Relaxed point defects in V2FeB2 (P4/mbm)

Each is one defect in a periodic cell, named by the atoms that it adds and removes. Nearby atoms may have rearranged, and its site needn't be the most stable one. Unless it was free, the lattice is the bulk crystal's, which may come from another functional.

Al in place of one Fe atom (AlB32Fe15V32, net moment 2.5 μB), relaxed in r2SCAN:
80
Lattice="5.56 5.56 -6.0644 5.56 -5.56 -6.0644 -5.56 -5.56 -6.0644" pbc="T T T"
V 3.749 -6.565 -15.14
V 4.556 -3.744 -15.14
B 2.157 -6.182 -13.64
B 3.404 -4.935 -13.64
B 6.186 -3.399 -13.64
Fe 2.783 -2.778 -13.644
B 4.939 -2.152 -13.64
V 0.993 -7.345 -12.126
V 3.777 -6.547 -12.129
V 1.793 -4.569 -12.127
V 4.574 -3.772 -12.129
V 1.01 -1.813 -12.147
V 6.553 -1.788 -12.127
V 3.777 -0.988 -12.126
V 9.309 -1.005 -12.147
B 0.638 -8.941 -10.612
B -0.618 -7.714 -10.612
B 2.162 -6.181 -10.612
Fe 0.003 -5.558 -10.611
B 3.407 -4.934 -10.611
B 0.624 -3.403 -10.611
B 6.187 -3.402 -10.611
Fe 2.79 -2.784 -10.611
B -0.632 -2.176 -10.612
B 4.94 -2.158 -10.612
B 2.181 -0.633 -10.612
B 7.719 -0.619 -10.612
Al 0.003 0.002 -10.611
Fe 5.563 0.002 -10.611
B 3.408 0.623 -10.611
B 8.946 0.636 -10.612
V 0.993 -7.345 -9.097
V -1.787 -6.548 -9.096
V 3.777 -6.547 -9.094
V 1.793 -4.569 -9.096
V -0.986 -3.772 -9.097
V 4.574 -3.772 -9.094
V 1.01 -1.813 -9.076
V 6.553 -1.788 -9.096
V 3.777 -0.988 -9.097
V 1.818 1.008 -9.076
V 7.35 0.991 -9.097
V 4.573 1.792 -9.096
B -3.397 -6.181 -7.583
B 2.157 -6.182 -7.583
Fe 0.003 -5.558 -7.579
B -2.151 -4.934 -7.583
B 3.404 -4.935 -7.583
B 0.627 -3.404 -7.576
B 6.186 -3.399 -7.583
Fe -2.777 -2.778 -7.579
Fe 2.783 -2.778 -7.579
B -0.62 -2.158 -7.576
B 4.939 -2.152 -7.583
B 2.163 -0.621 -7.576
Fe 0.003 0.002 -7.615
Fe 5.563 0.002 -7.579
B 3.409 0.626 -7.576
B 6.187 2.156 -7.583
Fe 2.783 2.782 -7.579
B 4.94 3.402 -7.583
V -3.742 -4.551 -6.083
V 1.79 -4.569 -6.062
V -0.987 -3.768 -6.063
V 4.557 -3.744 -6.083
V 0.992 -1.785 -6.065
V 3.773 -0.988 -6.063
V 1.79 0.99 -6.065
V 4.574 1.788 -6.062
B 0.626 -3.399 -4.547
Fe -2.772 -2.771 -4.547
Fe 2.776 -2.773 -4.547
B -0.621 -2.155 -4.547
B 2.16 -0.623 -4.547
Fe 0.003 0.002 -4.547
B 3.404 0.625 -4.547
Fe 2.778 2.775 -4.547
V 0.992 -1.785 -3.029
V 1.79 0.991 -3.03
Fe 0.003 0.002 -1.479

Al in place of one B atom (AlB31Fe16V32), relaxed in r2SCAN:
80
Lattice="5.56 5.56 -6.0644 5.56 -5.56 -6.0644 -5.56 -5.56 -6.0644" pbc="T T T"
Fe 5.559 -5.556 -16.676
V 3.769 -6.55 -15.162
V 4.562 -3.779 -15.166
B 3.413 -4.929 -13.657
Fe 2.783 -2.77 -13.656
B 2.164 -6.177 -13.624
B 6.174 -3.424 -13.625
B 4.917 -2.167 -13.625
V 0.921 -7.42 -12.229
V 3.86 -6.539 -12.184
V 1.803 -4.481 -12.184
V 4.587 -3.754 -12.131
V 0.99 -1.78 -12.125
V 6.556 -1.785 -12.128
V 3.771 -0.987 -12.129
V 9.329 -0.99 -12.126
B 0.631 -8.963 -10.611
B -0.622 -7.711 -10.611
Al 2.091 -6.251 -10.611
Fe -0.094 -5.53 -10.612
B 3.512 -4.83 -10.611
B 0.626 -3.404 -10.611
B 6.195 -3.395 -10.611
Fe 2.788 -2.755 -10.611
Fe 8.341 -2.775 -10.612
B -0.622 -2.152 -10.612
B 4.947 -2.146 -10.612
B 2.157 -0.629 -10.612
B 7.719 -0.622 -10.612
Fe 5.566 0 -10.612
B 3.414 0.605 -10.612
B 8.962 0.621 -10.612
V -1.796 -6.549 -9.095
V -0.991 -3.763 -9.095
V 4.587 -3.754 -9.091
V 0.99 -1.78 -9.098
V 6.556 -1.785 -9.095
V 3.771 -0.987 -9.094
V 1.792 0.982 -9.095
V 7.352 0.987 -9.097
V 4.578 1.788 -9.095
V 0.921 -7.42 -8.994
V 3.86 -6.539 -9.039
V 1.803 -4.482 -9.039
B -3.403 -6.184 -7.579
B 2.164 -6.177 -7.599
Fe 0.001 -5.558 -7.579
B -2.154 -4.935 -7.579
B 3.413 -4.929 -7.566
B 0.625 -3.394 -7.57
B 6.174 -3.424 -7.598
Fe -2.776 -2.78 -7.58
Fe 2.783 -2.769 -7.567
B -0.613 -2.157 -7.589
B 4.917 -2.167 -7.598
B 2.157 -0.624 -7.579
Fe 0.012 0.002 -7.592
Fe 5.562 0.002 -7.58
B 3.406 0.624 -7.579
B 6.185 2.166 -7.589
Fe 2.784 2.78 -7.579
B 4.948 3.403 -7.57
V -3.768 -4.578 -6.064
V 1.792 -4.573 -6.061
V -0.982 -3.772 -6.063
V 4.562 -3.779 -6.057
V 1.001 -1.791 -6.061
V 3.764 -0.989 -6.064
V 1.795 0.99 -6.065
V 4.569 1.797 -6.063
B 0.63 -3.403 -4.547
Fe -2.748 -2.875 -4.547
Fe 2.785 -2.782 -4.547
B -0.623 -2.155 -4.547
B 2.152 -0.624 -4.547
Fe 0.026 0.007 -4.547
B 3.386 0.633 -4.547
V 1.001 -1.791 -3.034
V 1.795 0.99 -3.03
Fe 0.012 0.002 -1.502

As in place of one V atom (AsB32Fe16V31), relaxed in r2SCAN:
80
Lattice="5.56 5.56 -6.0644 5.56 -5.56 -6.0644 -5.56 -5.56 -6.0644" pbc="T T T"
V 3.775 -6.552 -15.171
V 4.563 -3.777 -15.15
B 2.197 -6.143 -13.725
B 3.42 -4.92 -13.654
Fe 2.751 -8.325 -13.633
B 6.181 -3.412 -13.635
Fe 2.776 -2.774 -13.639
B 4.928 -2.159 -13.635
As 1.161 -7.179 -12.129
V 3.792 -6.518 -12.129
V 1.822 -4.548 -12.129
V 4.571 -3.769 -12.129
V 0.986 -1.79 -12.129
V 6.548 -1.792 -12.129
V 3.762 -0.982 -12.129
V 9.334 -0.987 -12.129
B 0.585 -9.017 -10.566
Fe 2.751 -8.325 -10.624
B -0.677 -7.755 -10.566
Fe 0.015 -5.589 -10.624
B 3.42 -4.92 -10.603
B 0.624 -3.405 -10.61
B 6.181 -3.412 -10.623
Fe 2.776 -2.774 -10.618
B -0.624 -2.164 -10.615
B 4.928 -2.159 -10.623
B 2.151 -0.621 -10.614
B 7.718 -0.622 -10.621
Fe -0.004 -0.012 -10.608
Fe 5.555 0.004 -10.625
B 3.397 0.629 -10.615
B 8.962 0.622 -10.613
B 2.197 -6.143 -10.532
V 6.549 -1.791 -9.156
V -1.79 -6.55 -9.095
V 3.775 -6.552 -9.086
V 1.788 -4.565 -9.086
V -0.996 -3.776 -9.097
V 4.563 -3.777 -9.107
V 0.988 -1.792 -9.097
V 3.77 -0.99 -9.098
V 1.79 0.99 -9.095
V 7.348 0.995 -9.107
V 4.564 1.784 -9.097
V 0.989 -7.351 -9.037
B -3.409 -6.181 -7.58
B 2.158 -6.182 -7.572
Fe -0.005 -5.556 -7.568
B -2.163 -4.931 -7.578
B 3.402 -4.938 -7.58
B 6.145 -3.457 -7.627
B 0.616 -3.404 -7.578
Fe 2.768 -2.784 -7.585
B -0.625 -2.156 -7.583
B 4.883 -2.195 -7.627
B 2.159 -0.629 -7.58
Fe 0.006 -0.004 -7.575
Fe 5.575 -0.029 -7.569
B 3.409 0.617 -7.578
B 6.184 2.155 -7.583
Fe 2.784 2.775 -7.568
B 4.936 3.396 -7.578
V -3.793 -4.569 -6.064
V 1.793 -4.566 -6.064
V -0.996 -3.763 -6.064
V 4.572 -3.768 -6.064
V 0.99 -1.794 -6.064
V 3.771 -1.013 -6.064
V 1.798 0.982 -6.064
V 4.577 1.784 -6.064
B 0.616 -3.404 -4.551
Fe 0.006 -0.004 -4.554
B 3.409 0.617 -4.551
Fe 2.784 2.775 -4.56
Fe 2.768 -2.784 -4.544
B -0.625 -2.156 -4.546
B 2.159 -0.629 -4.549
V 0.988 -1.792 -3.032
V 1.79 0.99 -3.034
Fe -0.004 -0.012 -1.521

As in place of one Fe atom (AsB32Fe15V32, net moment 2.8 μB), relaxed in r2SCAN:
80
Lattice="5.56 5.56 -6.0644 5.56 -5.56 -6.0644 -5.56 -5.56 -6.0644" pbc="T T T"
V 3.763 -6.551 -15.14
V 4.57 -3.758 -15.14
B 2.162 -6.182 -13.641
B 3.406 -4.933 -13.636
B 6.189 -3.402 -13.636
Fe 2.783 -2.778 -13.644
B 4.939 -2.157 -13.641
V 0.993 -7.344 -12.133
V 3.771 -6.55 -12.123
V 1.792 -4.565 -12.128
V 4.572 -3.766 -12.123
V 0.996 -1.798 -12.147
V 6.557 -1.787 -12.128
V 3.778 -0.988 -12.133
V 9.323 -0.991 -12.147
B 0.666 -8.889 -10.612
B -0.618 -7.718 -10.612
B 2.157 -6.178 -10.612
Fe 0.003 -5.558 -10.611
B 3.403 -4.932 -10.612
B 0.625 -3.399 -10.612
B 6.189 -3.398 -10.612
Fe 2.784 -2.783 -10.612
Fe 8.339 -2.779 -10.612
B -0.66 -2.227 -10.612
B 4.943 -2.152 -10.612
B 2.232 -0.661 -10.612
B 7.723 -0.62 -10.612
As 0.003 0.002 -10.611
Fe 5.563 0.002 -10.611
B 3.403 0.623 -10.612
B 8.894 0.665 -10.612
V 0.993 -7.344 -9.09
V -1.786 -6.552 -9.095
V 3.771 -6.55 -9.1
V 1.792 -4.565 -9.095
V -0.987 -3.773 -9.09
V 4.571 -3.766 -9.1
V 0.996 -1.799 -9.075
V 6.556 -1.787 -9.095
V 3.778 -0.988 -9.09
V 1.804 0.995 -9.075
V 7.348 0.992 -9.09
V 4.57 1.791 -9.095
B -3.4 -6.184 -7.587
B 2.162 -6.182 -7.582
Fe 0.003 -5.558 -7.579
B -2.155 -4.934 -7.582
B 3.406 -4.933 -7.587
B 0.627 -3.4 -7.577
B 6.189 -3.402 -7.587
Fe -2.777 -2.778 -7.58
Fe 2.783 -2.778 -7.579
B -0.623 -2.155 -7.571
B 4.939 -2.157 -7.582
B 2.16 -0.624 -7.571
Fe 0.003 0.002 -7.553
Fe 5.563 0.002 -7.579
B 3.405 0.626 -7.577
B 6.187 2.16 -7.582
Fe 2.783 2.782 -7.579
B 4.938 3.405 -7.587
V -3.757 -4.565 -6.083
V 1.788 -4.568 -6.069
V -0.99 -3.769 -6.064
V 4.57 -3.758 -6.083
V 0.994 -1.791 -6.058
V 3.774 -0.992 -6.064
V 1.796 0.993 -6.058
V 4.573 1.787 -6.069
B 0.623 -3.404 -4.547
Fe -2.772 -2.778 -4.547
Fe 2.783 -2.774 -4.547
B -0.623 -2.158 -4.547
B 2.163 -0.625 -4.547
Fe 0.003 0.002 -4.547
B 3.409 0.622 -4.547
V 0.995 -1.791 -3.036
V 1.796 0.993 -3.036
Fe 0.003 0.002 -1.541

As in place of one B atom (AsB31Fe16V32), relaxed in r2SCAN:
80
Lattice="5.56 5.56 -6.0644 5.56 -5.56 -6.0644 -5.56 -5.56 -6.0644" pbc="T T T"
V 3.775 -6.549 -15.171
V 4.569 -3.773 -15.166
B 2.163 -6.178 -13.669
B 3.412 -4.929 -13.667
Fe 2.783 -2.77 -13.66
B 6.177 -3.424 -13.624
B 4.917 -2.164 -13.624
V 0.933 -7.408 -12.237
V 3.845 -6.543 -12.2
V 1.798 -4.496 -12.2
V 4.584 -3.757 -12.142
V 0.995 -1.786 -12.126
V 6.551 -1.79 -12.118
V 3.769 -0.988 -12.127
V 9.335 -0.989 -12.116
B 0.621 -8.972 -10.612
B -0.631 -7.72 -10.611
As 2.103 -6.239 -10.611
Fe -0.093 -5.53 -10.611
B 3.524 -4.818 -10.611
B 0.628 -3.399 -10.611
B 6.19 -3.401 -10.612
Fe 2.785 -2.76 -10.611
B -0.617 -2.154 -10.612
B 4.94 -2.152 -10.612
B 2.156 -0.627 -10.612
B 7.72 -0.622 -10.612
Fe 0.003 0.003 -10.612
Fe 5.563 0.001 -10.612
B 3.413 0.607 -10.612
B 8.965 0.624 -10.612
V -1.792 -6.547 -9.093
V -0.986 -3.769 -9.095
V 4.585 -3.757 -9.081
V 0.995 -1.786 -9.097
V 6.551 -1.79 -9.105
V 3.769 -0.988 -9.096
V 1.794 0.987 -9.093
V 7.352 0.993 -9.107
V 4.572 1.792 -9.095
V 0.933 -7.408 -8.986
V 3.846 -6.543 -9.023
V 1.798 -4.496 -9.023
B -3.402 -6.183 -7.579
B 2.163 -6.178 -7.554
Fe 0 -5.558 -7.566
B -2.153 -4.934 -7.579
B 3.412 -4.929 -7.557
B 0.624 -3.394 -7.567
B 6.177 -3.424 -7.599
Fe -2.776 -2.781 -7.593
Fe 2.783 -2.769 -7.563
B -0.613 -2.157 -7.592
B 4.918 -2.164 -7.599
B 2.158 -0.623 -7.579
Fe 0.012 0.002 -7.595
Fe 5.56 0.002 -7.593
B 3.407 0.626 -7.579
B 6.184 2.165 -7.591
Fe 2.784 2.779 -7.565
B 4.947 3.403 -7.567
V -3.766 -4.573 -6.066
V 1.792 -4.567 -6.052
V -0.988 -3.768 -6.064
V 4.569 -3.772 -6.057
V 0.996 -1.786 -6.062
V 3.768 -0.987 -6.066
V 1.794 0.987 -6.062
V 4.574 1.791 -6.063
B 0.627 -3.399 -4.547
Fe -2.748 -2.874 -4.547
Fe 2.784 -2.778 -4.547
B -0.617 -2.154 -4.547
B 2.154 -0.625 -4.547
Fe 0.021 0.003 -4.547
B 3.388 0.632 -4.547
Fe 2.782 2.782 -4.547
V 0.996 -1.786 -3.032
V 1.794 0.988 -3.032
Fe 0.012 0.002 -1.499

Mn in place of one V atom (B32Fe16MnV31, net moment 1.7 μB), relaxed in r2SCAN:
80
Lattice="5.56 5.56 -6.0644 5.56 -5.56 -6.0644 -5.56 -5.56 -6.0644" pbc="T T T"
V 3.768 -6.55 -15.159
V 4.576 -3.763 -15.163
B 2.144 -6.191 -13.639
Fe 5.559 -5.56 -13.643
B 3.399 -4.942 -13.639
B 6.186 -3.402 -13.643
Fe 2.783 -2.781 -13.639
Fe 8.342 -2.774 -13.641
B 4.938 -2.155 -13.641
Mn 0.975 -7.353 -12.127
V 3.759 -6.565 -12.128
V 1.78 -4.577 -12.128
V 4.57 -3.773 -12.127
V 0.996 -1.785 -12.128
V 6.552 -1.787 -12.128
V 3.776 -0.989 -12.128
V 9.336 -0.984 -12.128
B 0.63 -8.959 -10.621
B -0.614 -7.707 -10.616
B 2.144 -6.191 -10.616
Fe 0.002 -5.56 -10.615
Fe 5.559 -5.56 -10.612
B 3.399 -4.942 -10.616
B 0.628 -3.4 -10.613
B 6.186 -3.402 -10.612
Fe 2.782 -2.781 -10.616
Fe 8.342 -2.774 -10.614
B -0.62 -2.152 -10.611
B 4.938 -2.155 -10.615
B 2.16 -0.62 -10.613
B 7.72 -0.619 -10.613
Fe 0.006 0.004 -10.604
Fe 5.565 0.003 -10.606
B 3.412 0.623 -10.611
B 8.971 0.628 -10.613
V 0.994 -7.348 -9.092
V -1.789 -6.551 -9.094
V 3.768 -6.55 -9.096
V 1.798 -4.566 -9.094
V -0.98 -3.774 -9.103
V 4.576 -3.763 -9.092
V 0.994 -1.789 -9.095
V 6.554 -1.788 -9.099
V 3.771 -0.991 -9.097
V 1.795 0.992 -9.094
V 7.358 0.994 -9.097
V 4.58 1.786 -9.088
B -3.4 -6.18 -7.578
B 2.16 -6.179 -7.577
Fe 0.005 -5.557 -7.585
B -2.148 -4.937 -7.58
B 3.411 -4.933 -7.578
B 0.627 -3.403 -7.581
B 6.19 -3.399 -7.57
Fe -2.772 -2.786 -7.586
Fe 2.782 -2.776 -7.574
B -0.623 -2.157 -7.579
B 4.946 -2.147 -7.574
B 2.16 -0.621 -7.577
Fe 5.562 0 -7.576
B 3.405 0.63 -7.578
B 6.188 2.16 -7.578
B 4.94 3.408 -7.58
V -3.759 -4.558 -6.063
V 1.796 -4.566 -6.063
V -0.982 -3.773 -6.063
V 4.582 -3.761 -6.063
V 0.992 -1.788 -6.063
V 3.781 -0.977 -6.063
V 1.791 0.991 -6.063
V 4.57 1.799 -6.063
Fe 2.782 -2.776 -4.553
B 0.627 -3.403 -4.546
Fe -2.771 -2.787 -4.541
B -0.623 -2.157 -4.547
B 2.16 -0.621 -4.549
B 3.405 0.63 -4.548
V 0.994 -1.789 -3.032
V 1.795 0.992 -3.033
Fe 0.006 0.004 -1.522

Mn in place of one Fe atom (B32Fe15MnV32, net moment 2.1 μB), relaxed in r2SCAN:
80
Lattice="5.56 5.56 -6.0644 5.56 -5.56 -6.0644 -5.56 -5.56 -6.0644" pbc="T T T"
V 3.777 -6.548 -15.167
V 4.573 -3.772 -15.167
B 2.159 -6.182 -13.645
B 3.405 -4.935 -13.645
B 6.187 -3.401 -13.645
Fe 2.783 -2.778 -13.644
B 4.939 -2.154 -13.645
V 0.994 -7.351 -12.129
V 3.776 -6.548 -12.131
V 1.794 -4.571 -12.129
V 4.573 -3.771 -12.132
V 0.993 -1.785 -12.12
V 6.551 -1.789 -12.129
V 3.77 -0.988 -12.129
V 9.337 -0.988 -12.12
B 0.622 -8.971 -10.611
B -0.625 -7.713 -10.611
B 2.162 -6.184 -10.612
Fe 0.003 -5.558 -10.611
B 3.409 -4.937 -10.612
B 0.631 -3.404 -10.611
B 6.185 -3.404 -10.612
Fe 2.785 -2.781 -10.612
B 4.937 -2.157 -10.612
B -0.616 -2.146 -10.611
B 2.15 -0.617 -10.611
B 7.717 -0.626 -10.612
Mn 0.003 0.002 -10.611
Fe 5.563 0.002 -10.611
B 3.409 0.629 -10.612
B 8.976 0.621 -10.611
V 0.994 -7.351 -9.094
V -1.788 -6.546 -9.094
V 3.776 -6.548 -9.092
V 1.794 -4.571 -9.094
V -0.987 -3.765 -9.094
V 4.573 -3.771 -9.092
V 0.993 -1.785 -9.103
V 6.551 -1.789 -9.094
V 3.77 -0.988 -9.094
V 1.79 0.992 -9.103
V 7.356 0.992 -9.094
V 4.575 1.793 -9.094
B -3.399 -6.182 -7.578
B 2.159 -6.182 -7.578
Fe 0.003 -5.558 -7.579
B -2.153 -4.934 -7.578
B 3.406 -4.935 -7.578
B 0.627 -3.402 -7.581
B 6.187 -3.401 -7.578
Fe -2.777 -2.778 -7.579
Fe 2.783 -2.778 -7.579
B -0.621 -2.156 -7.581
B 4.939 -2.154 -7.578
B 2.161 -0.622 -7.58
Fe 0.003 0.002 -7.599
Fe 5.563 0.002 -7.579
B 3.407 0.626 -7.581
B 6.187 2.158 -7.578
Fe 2.783 2.782 -7.579
B 4.94 3.404 -7.578
V -3.771 -4.569 -6.056
V 1.796 -4.568 -6.065
V -0.985 -3.767 -6.065
V 4.574 -3.772 -6.056
V 0.993 -1.785 -6.067
V 3.772 -0.986 -6.065
V 1.79 0.992 -6.067
V 4.573 1.794 -6.065
B 0.629 -3.399 -4.547
Fe -2.775 -2.776 -4.547
Fe 2.781 -2.776 -4.547
B -0.619 -2.152 -4.547
B 2.157 -0.62 -4.547
Fe 0.003 0.002 -4.547
B 3.404 0.628 -4.547
Fe 2.781 2.78 -4.547
V 0.993 -1.785 -3.028
V 1.79 0.992 -3.027
Fe 0.003 0.002 -1.496

Mn in place of one B atom (B31Fe16MnV32), relaxed in r2SCAN:
80
Lattice="5.56 5.56 -6.0644 5.56 -5.56 -6.0644 -5.56 -5.56 -6.0644" pbc="T T T"
Fe 5.569 -5.547 -16.676
V 3.779 -6.541 -15.163
V 4.579 -3.762 -15.164
B 2.167 -6.174 -13.654
B 3.413 -4.929 -13.647
B 6.174 -3.426 -13.612
Fe 2.785 -2.774 -13.646
B 4.915 -2.168 -13.611
V 0.956 -7.385 -12.247
V 3.811 -6.536 -12.139
V 1.805 -4.531 -12.139
V 4.573 -3.768 -12.121
V 0.991 -1.781 -12.128
V 6.557 -1.785 -12.112
V 3.769 -0.984 -12.127
V 9.339 -0.981 -12.124
B 0.653 -8.942 -10.612
B -0.601 -7.689 -10.612
Mn 1.997 -6.344 -10.612
Fe -0.102 -5.508 -10.612
B 3.453 -4.889 -10.611
B 0.625 -3.397 -10.612
B 6.189 -3.403 -10.611
Fe 2.78 -2.756 -10.611
Fe 8.345 -2.772 -10.611
B 4.938 -2.153 -10.611
B -0.62 -2.148 -10.612
B 2.152 -0.625 -10.612
B 7.728 -0.614 -10.612
Fe 5.57 0.004 -10.612
B 3.412 0.609 -10.611
B 8.974 0.633 -10.612
V -1.785 -6.548 -9.089
V 3.811 -6.536 -9.083
V 1.805 -4.531 -9.083
V -0.986 -3.764 -9.093
V 4.573 -3.768 -9.102
V 0.991 -1.781 -9.095
V 6.557 -1.784 -9.111
V 3.769 -0.984 -9.096
V 1.793 0.994 -9.089
V 7.36 0.998 -9.099
V 4.577 1.793 -9.093
V 0.956 -7.385 -8.976
B -3.401 -6.182 -7.579
B 2.167 -6.174 -7.569
Fe 0.005 -5.556 -7.565
B -2.153 -4.934 -7.579
B 3.413 -4.929 -7.576
B 0.626 -3.396 -7.577
B 6.174 -3.426 -7.611
Fe -2.774 -2.776 -7.593
Fe 2.785 -2.774 -7.577
B -0.615 -2.155 -7.582
B 4.915 -2.168 -7.612
B 2.159 -0.622 -7.579
Fe 0.007 0.003 -7.582
Fe 5.565 0.004 -7.594
B 3.407 0.626 -7.579
B 6.186 2.163 -7.582
Fe 2.786 2.784 -7.565
B 4.945 3.405 -7.577
V -3.767 -4.566 -6.07
V 1.8 -4.562 -6.06
V -0.983 -3.767 -6.066
V 4.579 -3.762 -6.059
V 1 -1.791 -6.064
V 3.775 -0.988 -6.07
V 1.797 0.988 -6.063
V 4.574 1.796 -6.066
B 0.634 -3.401 -4.547
Fe -2.727 -2.884 -4.547
Fe 2.795 -2.773 -4.547
B -0.616 -2.156 -4.547
B 2.156 -0.629 -4.547
Fe 0.025 -0.002 -4.547
B 3.39 0.631 -4.547
V 1 -1.791 -3.031
V 1.797 0.988 -3.032
Fe 0.007 0.003 -1.512

Ni in place of one V atom (B32Fe16NiV31), relaxed in r2SCAN:
80
Lattice="5.56 5.56 -6.0644 5.56 -5.56 -6.0644 -5.56 -5.56 -6.0644" pbc="T T T"
V 3.772 -6.542 -15.163
V 4.58 -3.761 -15.163
B 2.143 -6.198 -13.646
B 3.395 -4.946 -13.638
B 6.185 -3.404 -13.638
Fe 2.78 -2.783 -13.637
Fe 8.344 -2.773 -13.647
B 4.937 -2.156 -13.638
Ni 0.963 -7.379 -12.126
V 3.75 -6.572 -12.128
V 1.769 -4.592 -12.127
V 4.564 -3.778 -12.128
V 0.995 -1.785 -12.128
V 6.554 -1.787 -12.128
V 3.774 -0.988 -12.128
V 9.339 -0.98 -12.128
B 0.633 -8.962 -10.615
B -0.62 -7.708 -10.615
B 2.144 -6.198 -10.609
Fe -0.004 -5.556 -10.604
B 3.395 -4.946 -10.618
B 0.625 -3.402 -10.613
B 6.185 -3.404 -10.617
Fe 2.78 -2.783 -10.619
Fe 8.344 -2.773 -10.608
B -0.62 -2.152 -10.61
B 4.937 -2.156 -10.617
B 2.159 -0.618 -10.615
B 7.724 -0.617 -10.616
Fe 0.008 0.003 -10.609
Fe 5.569 0.002 -10.608
B 3.414 0.624 -10.613
B 8.974 0.632 -10.616
V 0.996 -7.346 -9.081
V -1.79 -6.55 -9.09
V 3.772 -6.543 -9.092
V 1.799 -4.569 -9.092
V -0.985 -3.766 -9.095
V 4.58 -3.761 -9.092
V 0.993 -1.789 -9.096
V 6.556 -1.786 -9.11
V 3.77 -0.99 -9.1
V 1.792 0.989 -9.09
V 7.359 0.99 -9.099
V 4.575 1.793 -9.095
B -3.401 -6.178 -7.576
B 2.164 -6.177 -7.575
Fe 0.009 -5.558 -7.583
B -2.147 -4.936 -7.578
B 3.414 -4.927 -7.576
B 0.629 -3.401 -7.581
B 6.193 -3.401 -7.574
Fe -2.776 -2.785 -7.587
Fe 2.784 -2.774 -7.582
B -0.621 -2.156 -7.578
B 4.94 -2.148 -7.575
B 2.163 -0.622 -7.576
Fe -0.002 -0.001 -7.572
Fe 5.556 0.003 -7.586
B 3.405 0.632 -7.578
B 6.185 2.158 -7.578
B 4.94 3.407 -7.581
V 1.802 -4.562 -6.063
V -3.752 -4.548 -6.063
V -0.976 -3.774 -6.063
V 4.591 -3.751 -6.063
V 0.996 -1.787 -6.063
V 3.793 -0.974 -6.063
V 1.793 0.992 -6.063
V 4.567 1.803 -6.063
B 2.163 -0.622 -4.551
Fe -0.002 -0.002 -4.554
B 0.629 -3.402 -4.546
Fe -2.775 -2.786 -4.54
Fe 2.784 -2.774 -4.544
B -0.62 -2.156 -4.548
B 3.405 0.632 -4.548
V 0.993 -1.789 -3.031
V 1.792 0.989 -3.036
Fe 0.008 0.003 -1.518

Ni in place of one Fe atom (B32Fe15NiV32, net moment 2 μB), relaxed in r2SCAN:
80
Lattice="5.56 5.56 -6.0644 5.56 -5.56 -6.0644 -5.56 -5.56 -6.0644" pbc="T T T"
V 3.766 -6.553 -15.15
V 4.567 -3.766 -15.15
B 2.156 -6.183 -13.643
B 3.402 -4.935 -13.642
B 6.184 -3.402 -13.642
Fe 2.78 -2.78 -13.645
B 4.936 -2.156 -13.643
V 0.99 -7.351 -12.126
V 3.77 -6.549 -12.127
V 1.789 -4.567 -12.127
V 4.571 -3.77 -12.127
V 0.993 -1.794 -12.14
V 6.553 -1.789 -12.127
V 3.769 -0.99 -12.126
V 9.326 -0.993 -12.14
B 0.619 -8.981 -10.613
Fe 2.776 -8.339 -10.613
B -0.623 -7.727 -10.613
B 2.156 -6.183 -10.613
Fe 0 -5.56 -10.613
B 3.402 -4.935 -10.613
B 0.623 -3.393 -10.613
B 6.185 -3.402 -10.613
Fe 2.781 -2.776 -10.613
B 4.937 -2.156 -10.613
B -0.619 -2.139 -10.613
B 2.139 -0.619 -10.613
B 7.727 -0.623 -10.613
Ni 0 0 -10.613
Fe 5.56 0 -10.613
B 3.393 0.623 -10.613
B 8.981 0.619 -10.613
V 0.99 -7.351 -9.099
V -1.789 -6.553 -9.098
V 3.77 -6.549 -9.098
V 1.789 -4.567 -9.098
V -0.99 -3.769 -9.099
V 4.571 -3.77 -9.098
V 0.993 -1.794 -9.086
V 6.553 -1.789 -9.098
V 3.769 -0.99 -9.099
V 1.794 0.993 -9.086
V 7.351 0.99 -9.099
V 4.567 1.789 -9.098
B -3.402 -6.184 -7.583
B 2.156 -6.183 -7.582
Fe 0 -5.56 -7.58
B -2.156 -4.936 -7.582
B 3.402 -4.935 -7.583
B 0.624 -3.404 -7.579
B 6.184 -3.402 -7.583
Fe -2.78 -2.78 -7.58
Fe 2.78 -2.78 -7.58
B -0.625 -2.158 -7.578
B 4.936 -2.156 -7.582
B 2.158 -0.625 -7.578
Fe 0 0 -7.581
Fe 5.56 0 -7.58
B 3.404 0.624 -7.579
B 6.183 2.156 -7.582
Fe 2.78 2.78 -7.58
B 4.935 3.402 -7.583
V -3.766 -4.567 -6.075
V 1.791 -4.57 -6.062
V -0.993 -3.771 -6.062
V 4.567 -3.766 -6.075
V 0.989 -1.79 -6.063
V 3.771 -0.993 -6.062
V 1.79 0.989 -6.063
V 4.57 1.791 -6.062
B 0.623 -3.404 -4.548
Fe 2.779 -2.784 -4.548
B -0.625 -2.158 -4.548
B 2.158 -0.625 -4.548
Fe 0 0 -4.548
B 3.404 0.623 -4.548
Fe 2.784 2.779 -4.548
V 0.989 -1.79 -3.034
V 1.79 0.989 -3.034
Fe 0 0 -1.516
